Relaxed crystal structures

Ag3CrO4 (Amm2), relaxed in r2SCAN+U:
{"group": "Amm2", "cell": {"a": 6.652, "b": 7.029, "c": 10.063}, "sites": [["Ag", "2a", 0, 0, 0], ["Ag", "2b", 0.5, 0, 0.4933], ["Ag", "8f", 0.2369, 0.2451, 0.2953], ["Cr", "2a", 0, 0, 0.5641], ["Cr", "2b", 0.5, 0, 0.0504], ["O", "4c", 0.2175, 0, 0.6535], ["O", "4c", 0.2931, 0, 0.1507], ["O", "4d", 0, 0.1966, 0.4616], ["O", "4e", 0.5, 0.1954, 0.9477]]}

BiCrO4 (I41/a), relaxed in r2SCAN+U:
{"group": "I4_1/a", "origin": 2, "cell": {"a": 5.089, "c": 11.688}, "sites": [["Bi", "4a", 0, 0.25, 0.125], ["Cr", "4b", 0, 0.25, 0.625], ["O", "16f", 0.1375, 0.0024, 0.2992]]}

Tl3CrO4 (P21), relaxed in r2SCAN+U:
{"group": "P2_1", "cell": {"a": 8.665, "b": 5.224, "c": 8.606, "beta": 119.92}, "sites": [["Cr", "2a", 0.3306, 0, 0.6648], ["Tl", "2a", 0.2769, 0.4742, 0.3599], ["Tl", "2a", 0.0878, 0.471, 0.7276], ["Tl", "2a", 0.6311, 0.4698, 0.9099], ["O", "2a", 0.3277, 0.3323, 0.6627], ["O", "2a", 0.3921, 0.8974, 0.5165], ["O", "2a", 0.489, 0.9058, 0.8727], ["O", "2a", 0.1239, 0.9055, 0.6116]]}

Pb3Cr2O8 (C2/c), relaxed in r2SCAN+U:
{"group": "C2/c", "cell": {"a": 13.824, "b": 6.366, "c": 9.278, "beta": 103.1}, "sites": [["Pb", "4e", 0, 0.2484, 0.25], ["Pb", "8f", 0.3039, 0.3612, 0.3436], ["Cr", "8f", 0.5967, 0.2379, 0.4455], ["O", "8f", 0.6368, 0.0325, 0.3635], ["O", "8f", 0.6278, 0.4626, 0.3582], ["O", "8f", 0.6588, 0.277, 0.6286], ["O", "8f", 0.4773, 0.2433, 0.4512]]}
